Relaxed point defects in C2B5N5 (Cm)

Each is one defect in a periodic cell, named by the atoms that it adds and removes. Nearby atoms may have rearranged, and its site needn't be the most stable one. Unless it was free, the lattice is the bulk crystal's, which may come from another functional.

One interstitial N atom (B45C18N46, charge -3), loosely relaxed in r2SCAN+rVV10:
109
Lattice="-7.5829 0 4.3138 4.9492 0 8.37 2.4746 11.234 4.185" pbc="T T T"
N -0.112 2.402 1.524
C -0.227 1.172 2.15
B -3.579 0.037 2.309
B -0.611 3.627 2.372
N -1.892 3.213 3.09
C -0.512 1.194 3.54
N -0.717 6.21 3.635
N -4.144 2.492 3.692
N 0.104 3.775 3.826
B -0.933 2.587 4.133
B 1.696 3.734 4.138
C -0.74 0.002 4.202
B 2.328 6.214 4.239
B 2.298 1.254 4.257
B -0.896 7.46 4.327
B -4.244 1.264 4.383
B -4.378 3.724 4.355
B -0.666 4.943 4.357
C -1.114 0.004 5.628
C 2.368 11.193 5.612
N 2.058 1.242 5.69
N -1.259 2.458 5.68
N -4.757 3.748 5.749
N 1.882 3.741 5.663
N -1.176 4.953 5.726
N 2.038 6.249 5.659
N -1.187 7.47 5.742
N 2.236 8.748 5.679
N -4.614 1.237 5.784
N -4.619 6.257 5.755
N -1.086 9.984 5.772
C -1.324 1.235 6.331
C 2.159 9.993 6.335
B 1.994 0.005 6.417
B 1.911 2.507 6.394
B -1.384 3.693 6.417
B 1.858 4.976 6.362
B -1.369 6.204 6.422
B 1.991 7.491 6.381
B -4.89 2.488 6.471
B -4.89 4.995 6.457
B -4.698 7.498 6.472
B -1.295 8.733 6.453
C -1.6 1.215 7.735
C 1.845 10.002 7.708
N -5.274 2.477 7.842
N 1.803 2.5 7.838
N -1.694 3.731 7.83
N -5.265 5.004 7.829
N 1.64 4.999 7.79
N -1.699 6.22 7.835
N 1.699 7.483 7.79
C -4.842 9.996 7.799
N -4.967 7.472 7.882
N -1.602 8.722 7.865
N -1.498 11.23 7.894
C -1.708 -0.001 8.425
B -1.804 2.482 8.524
B 1.557 3.747 8.534
B -1.856 4.97 8.538
B 4.822 4.95 8.495
B 1.509 6.235 8.492
B -1.811 7.471 8.549
B 4.859 7.463 8.465
B 1.605 8.738 8.479
B 4.887 9.979 8.474
C -4.961 11.208 8.492
B 1.773 1.261 8.601
B -5.048 8.718 8.576
B -1.729 9.99 8.57
N 1.258 3.774 9.911
N 4.491 4.928 9.884
N 1.189 6.274 9.896
N 4.579 7.459 9.878
N 1.298 8.78 9.9
N 4.605 9.971 9.891
N 1.701 1.268 10.031
N -2.078 2.439 9.952
N -2.15 4.951 9.951
N -2.116 7.458 9.964
N -2.077 9.968 9.974
C 1.19 10.036 10.54
C -2.146 1.198 10.599
B 1.053 4.993 10.598
B 4.435 6.182 10.572
B 1.092 7.517 10.609
B 4.464 8.719 10.587
B -2.263 3.699 10.678
B -2.294 6.202 10.667
B -2.248 8.721 10.67
B -2.256 11.23 10.676
B 1.748 2.642 10.853
C 0.905 10.017 11.93
C -2.382 1.192 11.994
N 0.704 4.996 12.008
N 0.807 7.486 12.018
N 4.198 8.719 12.004
N 4.278 11.232 12.034
N -2.542 3.719 12.08
N -2.6 6.208 12.078
N -2.548 8.715 12.082
N -2.545 11.219 12.088
B 0.613 6.225 12.711
B 0.718 8.739 12.704
B 4.114 9.984 12.724
B -2.56 2.465 12.797
N 0.449 8.767 14.129
C 0.492 11.224 14.051
C 0.354 10.009 14.78

One interstitial N atom (B45C18N46, charge -2, atomic moments summing to 0.7 μB), loosely relaxed in r2SCAN+rVV10:
109
Lattice="-7.5829 0 4.3138 4.9492 0 8.37 2.4746 11.234 4.185" pbc="T T T"
N -0.085 2.4 1.517
C -0.223 1.173 2.144
B -3.629 0.026 2.307
B -0.558 3.621 2.342
N -1.875 3.033 3.011
C -0.541 1.196 3.525
N -0.678 6.216 3.65
N -4.16 2.491 3.692
N 0.074 3.784 3.826
B 1.722 3.735 4.143
C -0.786 0.007 4.202
B -0.916 2.594 4.174
B 2.333 6.218 4.237
B 2.289 1.251 4.261
B -0.889 7.47 4.336
B -4.265 1.257 4.387
B -4.368 3.726 4.361
B -0.583 4.988 4.398
C -1.153 0.009 5.625
C 2.373 11.196 5.61
N 2.043 1.24 5.691
N -1.253 2.467 5.677
N 1.88 3.744 5.663
N -1.122 4.963 5.74
N 2.042 6.253 5.658
N -1.184 7.474 5.747
N 2.228 8.754 5.677
N -4.622 1.236 5.788
N -4.752 3.748 5.75
N -4.597 6.257 5.757
N -1.118 9.984 5.77
C -1.341 1.239 6.329
C 2.149 9.995 6.329
B 1.977 0.001 6.416
B 1.904 2.507 6.391
B -1.351 3.702 6.427
B 1.867 4.981 6.363
B -1.35 6.215 6.435
B 1.99 7.494 6.382
B -4.895 2.488 6.472
B -4.88 4.998 6.457
B -4.688 7.5 6.473
B -1.311 8.736 6.457
C -1.607 1.218 7.731
C 1.824 10.015 7.704
N -5.286 2.475 7.842
N 1.795 2.5 7.835
N -1.674 3.737 7.832
N -5.269 5.004 7.827
N 1.657 5 7.793
N -1.691 6.224 7.839
N 1.703 7.491 7.791
C -4.841 9.999 7.793
N -4.962 7.475 7.882
N -1.614 8.724 7.868
N -1.528 11.229 7.893
C -1.719 0.004 8.424
B -1.797 2.487 8.522
B 1.572 3.749 8.529
B 4.818 4.95 8.492
B -1.841 4.976 8.542
B 1.522 6.24 8.491
B 4.859 7.462 8.469
B 1.594 8.745 8.477
B 4.883 9.976 8.48
C -4.952 11.208 8.488
B 1.735 1.258 8.586
B -1.813 7.474 8.556
B -5.048 8.723 8.571
B -1.747 9.987 8.574
N -2.069 2.443 9.948
N 1.287 3.779 9.918
N 4.474 4.921 9.888
N 1.205 6.277 9.895
N 4.581 7.453 9.884
N 1.285 8.782 9.895
N 4.596 9.968 9.895
N 1.633 1.257 10.016
N -2.14 4.952 9.953
N -2.115 7.46 9.969
N -2.084 9.967 9.98
C 1.168 10.033 10.534
C -2.142 1.204 10.597
B 1.081 5.003 10.602
B 4.446 6.182 10.58
B 1.098 7.518 10.612
B 4.459 8.716 10.591
B -2.254 3.702 10.677
B -2.288 6.202 10.67
B -2.25 8.72 10.677
B -2.263 11.227 10.681
B 1.657 2.589 10.813
C 0.895 10.024 11.925
C -2.367 1.192 11.993
N 0.775 4.991 12.02
N 0.828 7.487 12.023
N 4.184 8.722 12.006
N 4.249 11.232 12.031
N -2.533 3.721 12.081
N -2.599 6.206 12.082
N -2.55 8.715 12.088
N -2.553 11.219 12.092
B 0.652 6.228 12.719
B 0.723 8.743 12.702
B 4.087 9.984 12.723
B -2.539 2.467 12.788
N 0.454 8.768 14.128
C 0.489 11.229 14.05
C 0.355 10.01 14.773

B in place of one C atom (B46C17N45, charge +1), loosely relaxed in r2SCAN+rVV10:
108
Lattice="-7.5829 0 4.3138 4.9492 0 8.37 2.4746 11.234 4.185" pbc="T T T"
C -0.281 0.008 1.368
N -0.302 2.46 1.462
C -0.425 1.212 2.051
B -0.464 3.729 2.22
B -3.844 0.004 2.261
B -0.737 1.207 3.524
N -0.752 3.782 3.637
N -0.74 6.259 3.629
N -4.134 0.004 3.67
N -4.116 2.499 3.675
B 2.429 1.248 4.29
B 2.444 3.743 4.293
B -0.894 5.026 4.338
B 2.452 6.234 4.295
B -0.894 7.505 4.334
B 2.46 8.739 4.261
B -4.283 1.25 4.375
B -0.908 2.565 4.353
B -4.255 3.744 4.381
N 2.133 1.253 5.699
N 2.162 3.754 5.704
N -1.182 4.988 5.748
N 2.165 6.259 5.705
N -1.178 7.491 5.746
N 2.159 8.784 5.705
N -1.208 9.989 5.744
N -4.577 1.253 5.784
N -1.193 2.483 5.763
N -4.547 3.753 5.79
N -4.539 6.259 5.797
C 2.029 10 6.326
B 1.987 0.003 6.403
C -1.32 1.223 6.38
B 2.001 2.5 6.405
B 2.017 4.998 6.412
B 2.01 7.491 6.427
B -1.344 8.743 6.449
B -4.725 0.004 6.487
B -4.709 2.499 6.489
B -1.337 3.746 6.47
B -4.691 5 6.496
B -1.329 6.244 6.451
B -4.688 7.503 6.505
C 1.74 9.969 7.733
N 1.695 0.003 7.811
C -1.598 1.215 7.751
N 1.713 2.495 7.815
N 1.732 4.983 7.822
N 1.728 7.462 7.827
N -5.014 0.002 7.897
N -5.002 2.498 7.9
N -1.623 3.759 7.87
N -4.984 4.995 7.907
N -1.621 6.248 7.859
N -4.982 7.489 7.911
N -1.641 8.741 7.858
B 4.943 2.506 8.42
C 1.589 11.143 8.449
B 1.551 1.247 8.518
B -1.764 2.506 8.538
B 1.576 3.735 8.524
B 4.933 4.999 8.467
B 1.582 6.217 8.529
B 4.926 7.494 8.472
B 1.582 8.702 8.508
B 4.899 9.991 8.473
B -1.769 5.009 8.566
B -1.778 7.496 8.561
B -1.808 9.992 8.558
C 1.311 11.208 9.839
N 1.257 1.253 9.929
N 1.29 3.751 9.935
N 4.641 4.97 9.88
N 1.295 6.252 9.938
N 4.64 7.483 9.884
N 1.291 8.764 9.935
N 4.611 9.986 9.883
N -2.055 2.457 9.952
N -2.059 4.979 9.971
N -2.067 7.488 9.972
N -2.101 9.988 9.968
C -2.184 1.217 10.585
B 1.123 2.5 10.634
B 1.143 4.997 10.642
B 4.494 6.236 10.588
B 4.482 8.739 10.586
C 1.157 9.987 10.58
B -2.207 3.73 10.67
B -2.21 6.237 10.674
B 1.142 7.491 10.653
B -2.227 8.741 10.675
C -2.471 1.213 11.963
N 4.194 8.746 11.998
C 0.878 9.998 11.957
N -2.497 3.755 12.07
N 0.851 4.994 12.052
N -2.501 6.243 12.083
N 0.853 7.479 12.055
N -2.521 8.74 12.084
C 0.734 11.219 12.626
B 0.711 8.724 12.735
B 4.026 9.995 12.701
B 0.702 6.231 12.758
C 0.445 11.233 14.041
N 0.416 8.77 14.154
C 0.288 10.005 14.775
C 0.002 10.007 16.154
C -0.139 11.219 16.823

B in place of one C atom (B46C17N45, charge -1), loosely relaxed in r2SCAN+rVV10:
108
Lattice="-7.5829 0 4.3138 4.9492 0 8.37 2.4746 11.234 4.185" pbc="T T T"
N -0.288 2.524 1.489
B -0.424 1.239 2.151
B -0.451 3.744 2.222
B -3.854 0.003 2.254
C -0.724 1.22 3.611
N -0.74 3.752 3.643
N -0.744 6.245 3.634
N -4.156 0.001 3.66
N -4.131 2.498 3.661
B 2.389 1.244 4.275
B -0.886 2.491 4.349
B 2.443 3.736 4.281
B -0.889 4.992 4.336
B 2.468 6.23 4.287
B -0.902 7.495 4.332
B 2.483 8.727 4.273
B -4.3 1.246 4.363
B -4.26 3.741 4.367
C 2.217 11.183 5.584
N 2.117 1.251 5.69
N 2.162 3.75 5.695
N 2.181 6.25 5.698
N -1.192 7.484 5.744
N 2.193 8.747 5.692
N -1.234 9.986 5.735
N -4.596 1.25 5.771
N -1.179 2.464 5.774
N -4.546 3.75 5.778
N -1.181 4.972 5.753
N -4.527 6.254 5.782
C 2.065 10.005 6.327
B 1.965 0.004 6.395
C -1.303 1.213 6.402
B 1.995 2.495 6.395
B 2.025 4.998 6.401
B -1.332 6.232 6.446
B 2.034 7.501 6.415
B -1.358 8.741 6.443
B -4.765 0.001 6.474
B -4.723 2.495 6.477
B -1.332 3.724 6.476
B -4.685 4.997 6.484
B -4.673 7.503 6.497
C 1.773 10.012 7.729
N 1.681 0.002 7.806
C -1.588 1.21 7.785
N 1.705 2.497 7.806
N 1.735 4.991 7.813
N 1.743 7.483 7.821
N -1.661 8.737 7.85
C -4.928 9.997 7.795
N -5.048 0.001 7.884
N -5.009 2.495 7.888
N -1.621 3.75 7.88
N -4.972 4.986 7.896
N -1.625 6.243 7.856
N -4.96 7.472 7.9
C 1.625 11.232 8.434
B 1.541 1.246 8.51
B 4.946 2.512 8.461
B 1.577 3.741 8.513
B 4.938 5.005 8.476
B 1.591 6.24 8.515
B 4.916 7.5 8.47
B 1.605 8.751 8.5
B -1.83 9.991 8.549
B 4.86 9.993 8.461
C -5.076 11.205 8.489
B -1.759 2.491 8.559
B -1.77 5.002 8.566
B -1.788 7.494 8.556
N 1.241 1.252 9.918
N 1.283 3.754 9.923
N 4.65 5.001 9.888
N 1.298 6.259 9.926
N 4.631 7.493 9.883
N 1.307 8.775 9.932
N 4.585 9.988 9.876
C 1.327 11.227 9.863
N -2.049 2.457 9.975
N -2.058 4.979 9.973
N -2.078 7.486 9.967
N -2.127 9.984 9.957
C -2.178 1.21 10.623
B 1.12 2.498 10.624
B 1.144 5.003 10.628
B 4.494 6.246 10.591
B 1.151 7.513 10.637
B 4.464 8.745 10.584
C 1.175 10.018 10.582
B -2.203 3.728 10.684
B -2.214 6.238 10.674
B -2.252 8.742 10.665
C -2.461 1.208 12.001
N 0.851 4.994 12.038
N 0.861 7.483 12.043
N 4.177 8.74 11.996
C 0.891 10.012 11.964
N -2.489 3.763 12.08
N -2.501 6.249 12.083
N -2.541 8.741 12.076
C 0.746 11.228 12.65
B 0.709 6.237 12.742
B 0.722 8.733 12.733
B 4.013 9.992 12.698
N 0.433 8.763 14.149
C 0.454 11.228 14.076
C 0.303 10.008 14.79

B in place of one N atom (B46C18N44, charge +2), loosely relaxed in r2SCAN+rVV10:
108
Lattice="-7.5829 0 4.3138 4.9492 0 8.37 2.4746 11.234 4.185" pbc="T T T"
C -0.217 0 1.461
N -0.256 2.454 1.53
C -0.381 1.221 2.175
B -0.449 3.72 2.237
N -4.227 0.004 3.604
C -0.693 1.21 3.558
N -0.748 3.741 3.643
N -0.789 6.228 3.625
C -0.866 0 4.234
B -4.323 1.257 4.295
B -0.891 2.493 4.315
B -4.293 3.75 4.345
B -0.927 4.988 4.336
B 2.461 6.228 4.291
B -0.962 7.475 4.322
B 2.493 8.729 4.287
C -7.488 0.003 4.354
C -1.235 0.002 5.648
N 2.376 1.226 5.738
N -4.425 1.255 5.731
N -1.23 2.437 5.746
N 2.234 3.738 5.697
N -1.226 4.96 5.748
N 2.167 6.258 5.698
N -1.274 7.47 5.723
N 2.197 8.778 5.703
N -4.531 3.743 5.774
N -4.569 6.258 5.783
B -4.206 0.001 6.371
C -1.407 1.223 6.359
B 2.103 2.505 6.419
B 2.029 5.004 6.397
B -1.397 6.227 6.441
B 2.013 7.513 6.409
B -1.461 8.728 6.404
C 2.074 10.013 6.354
B -4.571 2.482 6.459
B -1.375 3.728 6.467
B -4.686 4.995 6.48
B -4.702 7.504 6.503
C 1.752 10.024 7.731
C -1.747 1.218 7.774
N 1.717 2.5 7.795
N 1.707 5.003 7.799
N 1.692 7.495 7.811
N -1.774 8.729 7.806
C -4.889 10.021 7.845
N -4.779 2.449 7.907
N -1.649 3.752 7.874
N -4.954 4.975 7.896
N -1.685 6.24 7.852
N -4.974 7.477 7.907
C -1.885 0.02 8.5
B 1.536 1.251 8.496
B 4.993 2.507 8.484
B 1.548 3.757 8.498
B 4.913 5.005 8.483
B 1.529 6.248 8.505
B -1.87 7.496 8.537
B 4.942 7.499 8.481
B 1.532 8.746 8.482
B -1.904 9.988 8.485
B -1.801 2.524 8.571
B -5.039 3.732 8.609
B -1.802 5.009 8.572
B -4.775 1.307 8.733
N 1.177 1.258 9.879
N 1.232 3.768 9.898
N 4.627 4.97 9.892
N 1.209 6.282 9.914
N 4.648 7.481 9.887
N 1.154 8.807 9.907
N -2.048 9.991 9.919
N 4.829 9.971 9.942
C -1.989 0.005 9.957
N -2.033 2.459 9.991
N -2.087 4.982 9.981
N -2.131 7.498 9.961
C 0.985 10.021 10.522
B 1.01 0.001 10.574
B 1.053 2.512 10.584
B 1.079 5.015 10.612
B 4.469 6.224 10.59
B 1.016 7.516 10.627
B 4.525 8.714 10.611
B 4.632 11.216 10.64
C -2.12 1.229 10.661
B -2.201 3.739 10.705
B -2.257 6.245 10.672
B -2.185 8.758 10.655
C 0.513 10.042 11.916
C -2.388 1.217 12.043
N 0.755 2.514 11.987
N 0.802 5.005 12.025
N 0.734 7.499 12.033
N 4.144 8.725 11.988
N 4.182 11.23 11.986
N -2.488 3.757 12.104
N -2.544 6.254 12.082
N -2.384 8.771 12.103
B -1.084 11.056 12.076
B 0.646 6.24 12.74
B 0.532 8.727 12.726
B 3.985 9.977 12.683
B -2.244 9.921 12.952
N 3.623 9.978 14.065
N 0.378 8.782 14.156
C 0.318 10.014 14.836

B in place of one N atom (B46C18N44, charge +4), loosely relaxed in r2SCAN+rVV10:
108
Lattice="-7.5829 0 4.3138 4.9492 0 8.37 2.4746 11.234 4.185" pbc="T T T"
C -0.293 0.002 1.345
N -0.266 2.441 1.504
C -0.38 1.248 2.104
B -0.384 3.744 2.244
B -3.778 0 2.277
B 1.07 0.005 3.31
C -0.423 1.198 3.568
N -0.672 6.238 3.649
N -4.145 0 3.674
N -4.067 2.496 3.691
N -0.638 3.746 3.65
B 2.463 8.729 4.229
B -4.334 1.252 4.35
B 2.015 1.392 4.315
B 2.443 3.765 4.301
B 2.508 6.238 4.302
B -0.705 2.526 4.351
B -4.215 3.746 4.388
B -0.821 5.005 4.358
B -0.822 7.484 4.361
C -1.101 0.001 5.651
N 1.992 1.248 5.695
N -4.831 1.252 5.73
N -1.089 2.456 5.737
N 2.191 3.752 5.712
N 2.229 6.267 5.716
N 2.213 8.795 5.691
N -4.551 3.744 5.795
N -1.111 4.975 5.76
N -4.492 6.257 5.795
N -1.095 7.483 5.771
N -1.114 9.984 5.77
B -5.246 0.001 6.244
C 2.097 9.988 6.288
B 1.878 0.002 6.423
C -1.267 1.24 6.378
B -4.851 2.509 6.449
B 2.001 2.522 6.432
B 2.077 5.007 6.427
B 2.092 7.491 6.43
B -1.276 3.739 6.463
B -4.65 5.003 6.5
B -1.261 6.235 6.47
B -4.661 7.502 6.487
B -1.268 8.732 6.47
C -1.598 1.222 7.743
N 1.703 0.001 7.828
N 1.779 2.499 7.839
N 1.8 4.996 7.833
N 1.841 7.489 7.836
C 2.056 10.036 7.752
N -5.172 2.495 7.865
N -1.59 3.754 7.858
N -4.924 4.996 7.916
N -1.563 6.244 7.876
N -4.952 7.489 7.899
N -1.595 8.739 7.875
C 4.899 0 8.305
B 4.935 2.509 8.414
B 1.603 1.252 8.541
B -1.752 2.513 8.525
B 1.651 3.751 8.547
B 4.983 4.999 8.487
B 1.654 6.23 8.543
B 4.911 7.471 8.484
B 1.776 8.709 8.539
B 4.501 9.844 8.502
B -1.863 9.984 8.533
C 1.695 11.233 8.457
B -1.726 5.004 8.571
B -1.745 7.489 8.571
C -2.072 0.002 9.84
N -2.063 2.461 9.943
N 4.708 4.968 9.902
N 1.364 6.259 9.945
N 4.658 7.484 9.896
N 1.39 8.777 9.923
N -2.361 9.983 9.913
N 4.465 9.989 9.88
N 1.362 1.25 9.956
N 1.381 3.752 9.957
N -2.022 4.978 9.98
N -2.082 7.492 9.979
C -2.221 1.239 10.571
B 4.552 6.229 10.611
B 1.2 7.494 10.649
B -2.377 8.728 10.632
B 4.473 8.714 10.617
C 1.209 9.995 10.561
B 1.208 2.503 10.656
B -2.186 3.734 10.672
B 1.216 5 10.657
B -2.184 6.233 10.682
C -2.525 1.222 11.947
C 0.878 10.011 11.925
N 0.886 7.482 12.043
N 4.255 8.736 12.024
N -2.473 3.748 12.084
N 0.917 4.991 12.063
N -2.465 6.24 12.097
N -2.687 8.743 12.051
C 0.711 11.233 12.606
B 0.723 8.723 12.712
B 4.078 9.983 12.725
B 0.751 6.232 12.757
N 0.412 8.773 14.129
C 0.255 9.998 14.754
C -0.045 10.013 16.13

B in place of one N atom (B46C18N44, charge -2), loosely relaxed in r2SCAN+rVV10:
108
Lattice="-7.5829 0 4.3138 4.9492 0 8.37 2.4746 11.234 4.185" pbc="T T T"
N -0.224 2.416 1.538
C -0.429 1.192 2.147
B -3.862 0.006 2.252
B -0.141 3.686 2.318
C -0.733 1.202 3.537
N -4.142 0.001 3.661
N -4.07 2.496 3.673
N -0.713 3.724 3.663
N -0.719 6.263 3.657
B 2.381 1.263 4.265
B -0.917 2.488 4.319
B 2.432 3.768 4.275
B -0.867 4.996 4.327
B 2.446 6.219 4.281
B -0.943 7.496 4.327
B 2.446 8.725 4.265
B -4.259 1.252 4.372
B -4.257 3.745 4.392
C 2.181 11.211 5.602
N 2.096 1.264 5.683
N -1.234 2.445 5.738
N 2.194 3.758 5.71
N -1.226 4.972 5.734
N 2.209 6.26 5.715
N -1.259 7.49 5.737
N 2.168 8.766 5.694
N -1.263 9.991 5.728
N -4.55 1.249 5.779
N -4.575 3.744 5.769
N -4.594 6.275 5.766
C 2.03 10.006 6.333
B 1.936 0.017 6.384
C -1.344 1.206 6.374
B 2.002 2.511 6.399
B -1.398 3.723 6.438
B -5.211 5.002 6.38
B 2.057 5.005 6.416
B -1.405 6.229 6.428
B 2.042 7.502 6.418
B -1.409 8.741 6.431
B -4.735 0.009 6.477
B -4.718 2.519 6.467
B -4.709 7.492 6.48
C 1.748 10.005 7.72
N 1.655 0.011 7.799
C -1.627 1.21 7.758
N 1.71 2.506 7.812
N -1.687 3.74 7.844
N 1.753 4.999 7.825
N -1.696 6.239 7.839
N 1.753 7.485 7.826
N -1.697 8.743 7.84
C -4.956 10.009 7.803
N -5.049 0.007 7.883
N -5.047 2.505 7.881
N -5.027 4.998 7.902
N -5.019 7.483 7.894
C 1.597 11.226 8.398
B 1.532 1.255 8.508
B -1.817 2.49 8.53
B 4.987 2.497 8.474
B 1.594 3.751 8.526
B -1.849 4.992 8.54
B 1.612 6.239 8.532
B -1.847 7.491 8.536
B 4.976 7.484 8.485
B 1.599 8.735 8.507
B -1.839 9.992 8.548
B 4.862 9.995 8.457
C 1.302 11.226 9.833
N 1.252 1.255 9.919
N -2.104 2.445 9.947
N 1.296 3.757 9.932
N -2.114 4.97 9.947
N 1.306 6.264 9.936
N -2.131 7.489 9.942
N 4.7 7.52 9.902
N 1.311 8.777 9.929
N 4.551 10.005 9.865
N -2.126 9.987 9.958
B 5.505 4.973 10.064
C -2.211 1.207 10.6
B 1.148 2.504 10.636
B 1.149 5.007 10.646
B 4.453 8.752 10.575
C 1.167 10.02 10.567
B -2.247 3.715 10.667
B -2.251 6.235 10.656
B 4.8 6.271 10.672
B 1.174 7.511 10.652
B -2.266 8.737 10.661
C -2.487 1.212 11.99
N 0.825 4.998 12.039
N 4.145 8.752 11.991
C 0.889 10.016 11.953
N -2.454 3.732 12.068
N -2.447 6.249 12.062
N 0.897 7.493 12.053
N -2.538 8.742 12.074
C 0.726 11.231 12.631
B 0.737 8.738 12.736
B 3.978 9.996 12.686
B -2.326 4.995 12.812
B 0.69 6.244 12.764
C 0.433 11.227 14.063
N 0.439 8.778 14.152
C 0.29 10.014 14.791
C -0.153 11.225 16.854

B in place of one N atom (B46C18N44, charge +1, atomic moments summing to 0.7 μB), loosely relaxed in r2SCAN+rVV10:
108
Lattice="-7.5829 0 4.3138 4.9492 0 8.37 2.4746 11.234 4.185" pbc="T T T"
N -0.233 2.452 1.537
C -0.358 1.217 2.184
B -0.433 3.716 2.242
N -4.196 0.004 3.623
C -0.65 1.211 3.568
N -4.14 2.515 3.63
N -0.818 6.227 3.624
N -0.708 3.742 3.652
C -0.848 0.003 4.242
B -4.275 1.26 4.319
B -0.823 2.496 4.336
B -0.905 4.989 4.343
B 2.447 6.238 4.282
B -1.003 7.477 4.317
B 2.459 8.737 4.275
C -7.491 0.004 4.35
B -4.259 3.755 4.351
C 2.258 11.232 5.646
C -1.208 0.005 5.662
N 2.408 1.226 5.723
N 2.261 3.744 5.7
N 2.154 6.262 5.691
N -1.293 7.474 5.724
N 2.167 8.781 5.693
N -4.394 1.259 5.753
N -1.118 2.455 5.764
N -4.489 3.754 5.779
N -1.178 4.969 5.757
N -4.592 6.268 5.77
B -4.277 0.004 6.42
C -1.301 1.234 6.399
B 2.131 2.493 6.407
B 2.035 5.004 6.393
B -1.385 6.23 6.444
B 1.987 7.516 6.401
B -1.474 8.734 6.408
C 2.057 10.015 6.354
B -4.512 2.497 6.484
B -1.277 3.73 6.479
B -4.675 5.006 6.478
B -4.742 7.516 6.486
C 1.735 10.027 7.731
C -1.572 1.237 7.787
N 1.753 2.496 7.795
N 1.711 5.002 7.796
N 1.659 7.494 7.8
N -1.783 8.734 7.813
C -4.917 10.027 7.833
N -4.704 2.485 7.926
N -1.543 3.759 7.889
N -4.945 4.991 7.893
N -1.682 6.242 7.853
N -5.009 7.487 7.893
C -1.918 0.047 8.469
B 1.561 1.246 8.492
B 5.016 2.498 8.49
B 1.571 3.751 8.494
B 4.882 4.986 8.476
B 1.511 6.247 8.497
B -1.887 7.495 8.537
B 4.844 7.469 8.464
B 1.497 8.746 8.48
B -1.901 9.991 8.507
B -1.676 2.522 8.582
B -5.003 3.743 8.61
B -1.766 5.006 8.575
B -4.653 1.294 8.713
C -2.023 0.014 9.935
N 1.218 1.255 9.888
N 1.256 3.766 9.899
N 4.603 4.961 9.888
N 1.184 6.281 9.903
N 4.55 7.462 9.874
N 1.111 8.806 9.892
N 4.762 9.943 9.927
N -2.087 9.99 9.939
N -1.982 2.461 9.996
N -2.08 4.975 9.979
N -2.174 7.488 9.953
C 0.964 10.037 10.525
B 1.031 0.003 10.586
B 1.095 2.509 10.592
B 1.077 5.016 10.605
B 4.417 6.215 10.583
B 0.977 7.526 10.607
B 4.435 8.708 10.591
B 4.629 11.207 10.611
C -2.103 1.229 10.658
B -2.182 3.73 10.703
B -2.295 6.233 10.665
B -2.243 8.743 10.666
C 0.493 10.063 11.904
C -2.365 1.215 12.042
N 0.8 5.011 12.02
N 0.684 7.508 12.014
N 4.074 8.722 11.977
N 4.187 11.227 11.976
N -2.481 3.744 12.103
N -2.615 6.225 12.068
N -2.476 8.713 12.099
B -1.277 11.029 12.185
B 0.619 6.251 12.726
B 0.48 8.744 12.702
B 3.957 9.98 12.672
B -2.254 9.87 12.939
N 0.326 8.792 14.137
N 3.617 9.982 14.067
C 0.277 10.025 14.819

B in place of one N atom (B46C18N44, charge -1, atomic moments summing to 0.5 μB), loosely relaxed in r2SCAN+rVV10:
108
Lattice="-7.5829 0 4.3138 4.9492 0 8.37 2.4746 11.234 4.185" pbc="T T T"
N -0.226 2.399 1.535
B -3.898 0.011 2.246
C -0.447 1.181 2.15
B -0.172 3.643 2.327
C -0.75 1.189 3.539
N -4.183 0.008 3.656
N -4.094 2.502 3.671
N -0.697 3.716 3.678
N -0.695 6.274 3.677
B 2.378 1.259 4.271
B -0.913 2.476 4.325
B 2.483 3.754 4.293
B -0.845 4.996 4.338
B 2.498 6.234 4.298
B -0.939 7.509 4.341
B 2.444 8.727 4.264
B -4.293 1.254 4.366
B -4.202 3.747 4.386
C 2.153 11.204 5.604
N 2.075 1.269 5.68
N -1.227 2.437 5.739
N 2.186 3.759 5.704
N -1.202 4.971 5.742
N 2.198 6.259 5.707
N -1.253 7.497 5.746
N 2.146 8.761 5.685
N -1.292 9.998 5.724
N -4.582 1.257 5.775
N -4.453 3.748 5.797
N -4.456 6.268 5.797
C 1.998 9.996 6.33
B 1.906 0.021 6.382
C -1.358 1.202 6.378
B 1.983 2.511 6.397
B -1.37 3.716 6.442
B 2.047 5.005 6.412
B -1.376 6.233 6.435
B 2.02 7.502 6.411
B -1.419 8.751 6.433
B -4.77 0.011 6.473
B -4.68 2.506 6.486
B -4.695 5.005 6.486
B -4.657 7.506 6.497
C 1.713 10.003 7.715
N 1.621 0.017 7.794
C -1.642 1.198 7.759
N 1.689 2.508 7.807
N -1.664 3.741 7.845
N 1.745 4.998 7.819
N -1.671 6.241 7.843
N 1.727 7.481 7.816
N -1.711 8.749 7.839
N -5.074 0.012 7.879
N -4.999 2.507 7.892
N -4.893 4.997 7.923
N -4.965 7.48 7.9
C 1.567 11.216 8.404
B 1.502 1.259 8.503
B -1.811 2.486 8.522
B 4.979 2.493 8.466
B 1.584 3.752 8.521
B -1.816 4.993 8.543
B 1.6 6.238 8.525
B -1.84 7.497 8.534
B 4.971 7.492 8.482
B 1.567 8.73 8.496
B -1.869 9.998 8.543
B 4.834 9.998 8.453
C 1.273 11.22 9.837
N 1.218 1.26 9.915
N -2.108 2.436 9.935
N 1.296 3.758 9.931
N -2.099 4.97 9.946
N 1.307 6.262 9.933
N -2.132 7.497 9.937
N 4.711 7.539 9.907
N 1.279 8.771 9.918
N 4.524 10.014 9.859
B 5.326 4.97 10.025
N -2.162 9.994 9.951
C -2.234 1.207 10.599
B 1.127 2.506 10.629
B -2.238 3.706 10.649
B 1.173 5.006 10.641
B -2.242 6.243 10.642
B 1.155 7.509 10.641
B 4.44 8.77 10.578
C 1.132 10.009 10.563
B 4.787 6.312 10.692
B -2.287 8.744 10.656
C 0.851 10.013 11.948
C -2.512 1.204 11.988
N -2.438 6.258 12.048
N 0.879 7.486 12.047
N 4.131 8.758 11.992
N -2.442 3.726 12.05
N 0.894 4.998 12.052
N -2.561 8.745 12.069
C 7.399 11.221 12.543
C 0.695 11.223 12.634
B 0.711 8.733 12.726
B 3.951 10.004 12.683
B -2.342 4.996 12.76
B 0.753 6.241 12.759
N 0.422 8.773 14.146
C 0.4 11.223 14.064
C 0.259 10.008 14.788
C -0.036 10.009 16.169
